Relaxed crystal structures

CrCl2·2H2O (C2/m), relaxed in r2SCAN+rVV10:
{"group": "C2/m", "cell": {"a": 7.388, "b": 8.358, "c": 3.698, "beta": 102.01}, "sites": [["Cr", "2a", 0, 0, 0], ["O", "4g", 0, 0.2409, 0], ["H", "8j", 0.0847, 0.3093, 0.1706], ["Cl", "4i", 0.2531, 0, 0.5178]]}

VCl2·2H2O (C2/m), relaxed in r2SCAN+rVV10:
{"group": "C2/m", "cell": {"a": 7.157, "b": 8.721, "c": 3.498, "beta": 96.99}, "sites": [["V", "2a", 0, 0, 0], ["O", "4g", 0, 0.2413, 0], ["H", "8j", 0.0851, 0.3076, 0.1633], ["Cl", "4i", 0.2469, 0, 0.5555]]}

VCl2·2H2O (C2/m), relaxed in r2SCAN+U+rVV10:
{"group": "C2/m", "cell": {"a": 7.156, "b": 8.722, "c": 3.542, "beta": 97.13}, "sites": [["V", "2a", 0, 0, 0], ["O", "4g", 0, 0.2421, 0], ["H", "8j", 0.0846, 0.3084, 0.1627], ["Cl", "4i", 0.2472, 0, 0.5561]]}

CuCl2·2H2O (C2/m), relaxed in r2SCAN+rVV10:
{"group": "C2/m", "cell": {"a": 7.288, "b": 8.197, "c": 3.676, "beta": 103.5}, "sites": [["Cu", "2a", 0, 0, 0], ["O", "4g", 0, 0.2345, 0], ["H", "8j", 0.0881, 0.3029, 0.1766], ["Cl", "4i", 0.2509, 0, 0.505]]}

NH4CuCl3 (P222), relaxed in r2SCAN+rVV10:
{"group": "P222", "cell": {"a": 7.525, "b": 4.567, "c": 3.795}, "sites": [["Cu", "1a", 0, 0, 0], ["Cl", "1c", 0, 0.5, 0], ["Cl", "2i", 0.2915, 0, 0], ["N", "1h", 0.5, 0.5, 0.5], ["H", "4u", 0.5792, 0.6321, 0.6539]]}

TcOCl2·2H2O (C2/m), relaxed in r2SCAN+rVV10:
{"group": "C2/m", "cell": {"a": 9.419, "b": 8.132, "c": 3.674, "beta": 117.48}, "sites": [["Tc", "2a", 0, 0, 0], ["O", "2c", 0, 0, 0.5], ["O", "4g", 0, 0.2523, 0], ["H", "8j", 0.0844, 0.3213, 0.2053], ["Cl", "4i", 0.2885, 0, 0.3355]]}

RuOCl2·2H2O (C2/m), relaxed in r2SCAN+rVV10:
{"group": "C2/m", "cell": {"a": 8.364, "b": 8.904, "c": 3.658, "beta": 118.91}, "sites": [["Ru", "2a", 0, 0, 0], ["O", "2c", 0, 0, 0.5], ["O", "4i", 0.2811, 0, 0.3057], ["H", "8j", 0.1667, 0.4114, 0.5144], ["Cl", "4g", 0, 0.2668, 0]]}

MnOCl2·2H2O (C2/m), relaxed in r2SCAN+rVV10:
{"group": "C2/m", "cell": {"a": 8.027, "b": 8.835, "c": 3.54, "beta": 117.85}, "sites": [["Mn", "2a", 0, 0, 0], ["O", "2c", 0, 0, 0.5], ["O", "4i", 0.2783, 0, 0.2949], ["H", "8j", 0.173, 0.4112, 0.5171], ["Cl", "4g", 0, 0.2592, 0]]}

Co(NH3)(NH2)Cl (P1), relaxed in r2SCAN+rVV10:
{"group": "P1", "cell": {"a": 5.909, "b": 5.933, "c": 3.475, "alpha": 53.48, "beta": 105.23, "gamma": 115.46}, "sites": [["Co", "1a", 0, 0, 0], ["N", "1a", -0.0215, 0.7891, 0.7048], ["H", "1a", 0.0986, 0.6729, 0.8729], ["H", "1a", 0.8034, 0.6278, 0.7947], ["Cl", "1a", 0.3401, 0.4345, 0.7302], ["N", "1a", 0.6582, 0.0619, 0.7495], ["H", "1a", 0.6084, 0.0799, 0.432], ["H", "1a", 0.6215, 0.2311, 0.6989], ["H", "1a", 0.5266, 0.8666, 0.9856]]}

FeOCl·2H2O (P1), relaxed in r2SCAN:
{"group": "P1", "cell": {"a": 6.278, "b": 5.652, "c": 3.291, "alpha": 73.92, "beta": 89.88, "gamma": 59.57}, "sites": [["Fe", "1a", 0, 0, 0], ["O", "1a", 0.9046, -0.0523, 0.5248], ["Cl", "1a", 0.3202, 0.0897, -0.0509], ["O", "1a", 0.7467, 0.4702, 0.7812], ["H", "1a", 0.8036, 0.6052, 0.6882], ["H", "1a", 0.6175, 0.5506, 0.9523], ["O", "1a", 0.3253, 0.559, 0.1849], ["H", "1a", 0.4142, 0.5011, 0.4683], ["H", "1a", 0.3009, 0.4002, 0.1842]]}

Fe(OH)2Cl·H2O (P1), relaxed in r2SCAN:
{"group": "P1", "cell": {"a": 5.443, "b": 6.058, "c": 3.444, "alpha": 81.87, "beta": 65.57, "gamma": 77.15}, "sites": [["Fe", "1a", 0, 0, 0], ["O", "1a", 0.8544, 0.9398, 0.6104], ["O", "1a", 0.3414, 0.0835, 0.8044], ["H", "1a", 0.6473, -0.0122, 0.7186], ["H", "1a", 0.3701, 0.2176, 0.6132], ["Cl", "1a", 0.7505, 0.3767, 0.0539], ["O", "1a", 0.2017, 0.6558, 0.9116], ["H", "1a", 0.0699, 0.5528, 1.0086], ["H", "1a", 0.3491, 0.5886, 0.0052]]}

Fe(NH3)(NH2)Cl (P1), relaxed in r2SCAN+rVV10:
{"group": "P1", "cell": {"a": 6.011, "b": 5.871, "c": 3.639, "alpha": 51.3, "beta": 106.9, "gamma": 114.82}, "sites": [["Fe", "1a", 0, 0, 0], ["N", "1a", -0.039, 0.796, 0.6855], ["H", "1a", 0.0654, 0.6525, 0.8777], ["H", "1a", 0.7832, 0.6534, 0.75], ["Cl", "1a", 0.3306, 0.4561, 0.7001], ["N", "1a", 0.6503, 0.0747, 0.7347], ["H", "1a", 0.6014, 0.0968, 0.4243], ["H", "1a", 0.6179, 0.2541, 0.6704], ["H", "1a", 0.519, 0.8805, 0.96]]}

V(OH)Cl·2H2O (Cm), relaxed in r2SCAN+rVV10:
{"group": "Cm", "cell": {"a": 6.234, "b": 9.142, "c": 3.364, "beta": 100.04}, "sites": [["V", "2a", 0, 0, 0], ["O", "2a", 0.2029, 0, 0.564], ["H", "2a", 0.3591, 0, 0.5881], ["Cl", "2a", 0.7004, 0, 0.4106], ["O", "4b", 0.9767, 0.2343, 0.9524], ["H", "4b", 0.046, 0.3049, 0.152], ["H", "4b", 0.8426, 0.2805, 0.8206]]}

Fe(OH)Cl2·H2O (P1), relaxed in r2SCAN:
{"group": "P1", "cell": {"a": 5.65, "b": 6.092, "c": 3.6, "alpha": 72.68, "beta": 88.41, "gamma": 69.82}, "sites": [["Fe", "1a", 0, 0, 0], ["O", "1a", 0.8871, 0.9574, 0.5242], ["H", "1a", 0.7031, 1.0178, 0.5062], ["Cl", "1a", 0.383, 0.0221, 0.9864], ["Cl", "1a", 0.7634, 0.4073, 0.7972], ["O", "1a", 0.151, 0.6077, 0.2197], ["H", "1a", 0.0256, 0.5343, 0.3272], ["H", "1a", 0.2423, 0.5188, 1.0467]]}

Fe(OH)Cl2·H2O (P1), relaxed in r2SCAN+rVV10:
{"group": "P1", "cell": {"a": 5.561, "b": 5.937, "c": 3.555, "alpha": 76, "beta": 89.37, "gamma": 68.53}, "sites": [["Fe", "1a", 0, 0, 0], ["O", "1a", 0.8803, 0.9604, 0.5162], ["H", "1a", 0.6915, 0.0207, 0.4964], ["Cl", "1a", 0.3861, 0.0283, 0.9993], ["Cl", "1a", 0.756, 0.4222, 0.8278], ["O", "1a", 0.1848, 0.6056, 0.1496], ["H", "1a", 0.0809, 0.5255, 0.0556], ["H", "1a", 0.3558, 0.5414, 0.054]]}

Fe(OH)Cl2·H2O (P1), relaxed in HSE06+D3:
{"group": "P1", "cell": {"a": 5.563, "b": 5.973, "c": 3.561, "alpha": 77.45, "beta": 89.58, "gamma": 68.46}, "sites": [["Fe", "1a", 0, 0, 0], ["O", "1a", 0.88, 0.9619, 0.5137], ["H", "1a", 0.693, 0.0132, 0.498], ["Cl", "1a", 0.385, 0.0302, 0.9983], ["Cl", "1a", 0.7608, 0.418, 0.846], ["O", "1a", 0.185, 0.6123, 0.1349], ["H", "1a", 0.0832, 0.5284, 0.0477], ["H", "1a", 0.3577, 0.5449, 0.0478]]}

Fe(OH)Cl2·H2O (P1), relaxed in r2SCAN+rVV10:
{"group": "P1", "cell": {"a": 3.309, "b": 5.712, "c": 5.838, "alpha": 70.89, "beta": 74.27, "gamma": 88.48}, "sites": [["Fe", "1a", 0, 0, 0], ["O", "1a", 0.5763, 0.9235, 0.8501], ["O", "1a", 0.8878, 0.6229, 0.2213], ["H", "1a", 0.0119, 0.5592, 0.3615], ["H", "1a", 0.6617, 0.9783, 0.6668], ["H", "1a", 0.9766, 0.5219, 0.1124], ["Cl", "1a", 0.0955, 0.4081, 0.766], ["Cl", "1a", 0.3312, 0.0568, 0.3084]]}

Fe(OH)Cl2·H2O (P-1), relaxed in r2SCAN+rVV10:
{"group": "P-1", "cell": {"a": 6.578, "b": 6.039, "c": 6.474, "alpha": 82.04, "beta": 57.17, "gamma": 84.88}, "sites": [["Fe", "2i", 0.989, 0.0223, 0.2357], ["O", "2i", 0.1968, 0.1006, 0.8766], ["H", "2i", 0.37, 0.071, 0.7947], ["Cl", "2i", 0.275, 0.1363, 0.3246], ["Cl", "2i", 0.7764, 0.3527, 0.3371], ["O", "2i", 0.8297, 0.2894, 0.8046], ["H", "2i", 0.9252, 0.4088, 0.7977], ["H", "2i", 0.7882, 0.3382, 0.6813]]}

Fe(OH)Cl2·H2O (P21), relaxed in r2SCAN+rVV10:
{"group": "P2_1", "cell": {"a": 6.199, "b": 6.453, "c": 6.064, "beta": 61.14}, "sites": [["Fe", "2a", 0.9864, 0, 0.0256], ["O", "2a", 0.1715, 0.2484, 0.0134], ["H", "2a", 0.3493, 0.2435, -0.0592], ["Cl", "2a", 0.7017, 0.2564, 1.0042], ["Cl", "2a", 0.7635, -0.0117, 0.4575], ["O", "2a", 0.8332, 0.5069, 0.3705], ["H", "2a", 0.9474, 0.4765, 0.4349], ["H", "2a", 0.766, 0.6441, 0.4365]]}
